Relaxed crystal structures

Fe12SiB5 (Immm), relaxed in r2SCAN:
{"group": "Immm", "cell": {"a": 6.544, "b": 6.84, "c": 7.772}, "sites": [["Fe", "8l", 0, 0.2047, 0.2579], ["Fe", "8m", 0.3009, 0, 0.1748], ["Fe", "8n", 0.2245, 0.316, 0], ["Si", "2a", 0, 0, 0], ["B", "2c", 0.5, 0.5, 0], ["B", "4h", 0, 0.362, 0.5], ["B", "4j", 0.5, 0, 0.3832]]}
